Relaxed surfaces of LaCu3 (P63/mmc)

Miller indices refer to the conventional cell with roughly a = 6.4 Å, c = 4.2 Å. A slab's termination, or an adsorbate's site, needn't be the most stable one. Unless it was free, the lattice is the bulk crystal's, which may come from another functional.

A (10-10) slab (12 Cu and 4 La atoms), relaxed in r2SCAN:
16
Lattice="4.2834 0 0 0 6.3643 0 0 0 24.8261" pbc="T T F"
La 3.213 0 8.058
Cu 3.213 3.182 8.239
Cu 1.071 1.958 8.894
Cu 1.071 4.407 8.894
Cu 3.213 1.965 10.357
Cu 3.213 4.399 10.357
Cu 1.071 3.182 11.043
La 1.071 0 11.462
La 3.213 3.182 13.364
Cu 3.213 0 13.784
Cu 1.071 1.217 14.469
Cu 1.071 5.147 14.469
Cu 3.213 1.224 15.932
Cu 3.213 5.14 15.932
Cu 1.071 0 16.587
La 1.071 3.182 16.768

A (10-10) slab with H added as an adsorbate (24 Cu, 1 H and 8 La atoms), relaxed in r2SCAN with the first 18 atoms held:
33
Lattice="4.2834 6.3643 0 -4.2834 6.3643 0 0 0 24.8261" pbc="T T F"
La -1.071 6.364 6.808
La 3.213 6.364 6.808
Cu -1.071 3.182 6.989
Cu -1.071 9.547 6.989
Cu 1.071 1.958 7.644
Cu 1.071 4.407 7.644
Cu 1.071 8.322 7.644
Cu 1.071 10.771 7.644
Cu -1.071 1.965 9.107
Cu -1.071 4.399 9.107
Cu -1.071 8.33 9.107
Cu -1.071 10.763 9.107
Cu 1.071 3.182 9.793
Cu 1.071 9.547 9.793
La -3.213 6.364 10.212
La 1.071 6.364 10.212
La -1.071 3.182 12.114
La -1.071 9.547 12.114
Cu -1.071 6.341 12.522
Cu 3.213 6.313 12.657
Cu -3.222 7.574 13.222
Cu 1.08 7.574 13.222
Cu -3.231 5.137 13.27
Cu 1.089 5.137 13.27
Cu -1.071 7.606 14.633
Cu -1.071 5.133 14.692
Cu 3.213 7.639 14.706
Cu 3.213 5.213 14.89
Cu -3.162 6.428 15.344
Cu 1.02 6.428 15.344
La 1.131 3.216 15.587
La 1.011 9.58 15.587
H -1.071 10.653 16.271

A (10-10) slab with H added as an adsorbate (24 Cu, 1 H and 8 La atoms), relaxed in r2SCAN with the first 18 atoms held:
33
Lattice="4.2834 6.3643 0 -4.2834 6.3643 0 0 0 24.8261" pbc="T T F"
La -1.071 6.364 6.808
La 3.213 6.364 6.808
Cu -1.071 3.182 6.989
Cu -1.071 9.547 6.989
Cu 1.071 1.958 7.644
Cu 1.071 4.407 7.644
Cu 1.071 8.322 7.644
Cu 1.071 10.771 7.644
Cu -1.071 1.965 9.107
Cu -1.071 4.399 9.107
Cu -1.071 8.33 9.107
Cu -1.071 10.763 9.107
Cu 1.071 3.182 9.793
Cu 1.071 9.547 9.793
La -3.213 6.364 10.212
La 1.071 6.364 10.212
La -1.071 3.182 12.114
La -1.071 9.547 12.114
Cu -1.069 6.374 12.542
Cu 3.221 6.386 12.589
Cu 1.05 5.155 13.223
Cu -3.211 7.591 13.207
Cu -3.227 5.172 13.265
Cu 1.116 7.59 13.268
Cu 3.183 5.064 14.649
Cu -1.121 5.166 14.703
Cu -1.071 7.612 14.676
Cu 3.198 7.537 14.813
Cu 1.018 6.333 15.345
Cu -3.217 6.387 15.398
La 1.038 3.178 15.545
La 1.077 9.523 15.554
H -0.05 1.029 16.171

A (10-10) slab with H added as an adsorbate (24 Cu, 1 H and 8 La atoms), relaxed in r2SCAN with the first 18 atoms held:
33
Lattice="4.2834 6.3643 0 -4.2834 6.3643 0 0 0 24.8261" pbc="T T F"
La -1.071 6.364 6.808
La 3.213 6.364 6.808
Cu -1.071 3.182 6.989
Cu -1.071 9.547 6.989
Cu 1.071 1.958 7.644
Cu 1.071 4.407 7.644
Cu 1.071 8.322 7.644
Cu 1.071 10.771 7.644
Cu -1.071 1.965 9.107
Cu -1.071 4.399 9.107
Cu -1.071 8.33 9.107
Cu -1.071 10.763 9.107
Cu 1.071 3.182 9.793
Cu 1.071 9.547 9.793
La -3.213 6.364 10.212
La 1.071 6.364 10.212
La -1.071 3.182 12.114
La -1.071 9.547 12.114
Cu -1.092 6.348 12.535
Cu 3.234 6.348 12.535
Cu 1.071 5.134 13.219
Cu -3.213 7.596 13.244
Cu 1.071 7.58 13.191
Cu -3.213 5.202 13.341
Cu -1.045 7.612 14.629
Cu 3.187 7.612 14.629
Cu -1.061 5.143 14.681
Cu 3.203 5.143 14.681
Cu 1.071 6.372 15.313
Cu -3.213 6.44 15.464
La 1.071 3.128 15.617
La 1.071 9.548 15.55
H -3.213 7.335 16.77

A (10-10) slab with H added as an adsorbate (24 Cu, 1 H and 8 La atoms), relaxed in r2SCAN with the first 18 atoms held:
33
Lattice="4.2834 6.3643 0 -4.2834 6.3643 0 0 0 24.8261" pbc="T T F"
La -1.071 6.364 6.808
La 3.213 6.364 6.808
Cu -1.071 3.182 6.989
Cu -1.071 9.547 6.989
Cu 1.071 1.958 7.644
Cu 1.071 4.407 7.644
Cu 1.071 8.322 7.644
Cu 1.071 10.771 7.644
Cu -1.071 1.965 9.107
Cu -1.071 4.399 9.107
Cu -1.071 8.33 9.107
Cu -1.071 10.763 9.107
Cu 1.071 3.182 9.793
Cu 1.071 9.547 9.793
La -3.213 6.364 10.212
La 1.071 6.364 10.212
La -1.071 3.182 12.114
La -1.071 9.547 12.114
Cu -1.087 6.364 12.539
Cu 3.229 6.364 12.539
Cu 1.071 5.138 13.221
Cu -3.213 5.164 13.25
Cu -3.213 7.565 13.25
Cu 1.071 7.591 13.221
Cu -1.039 5.118 14.653
Cu 3.18 5.118 14.653
Cu -1.039 7.611 14.653
Cu 3.18 7.611 14.653
Cu 1.071 6.364 15.323
Cu -3.213 6.364 15.395
La 1.071 3.094 15.595
La 1.071 9.634 15.595
H -3.213 6.364 16.928
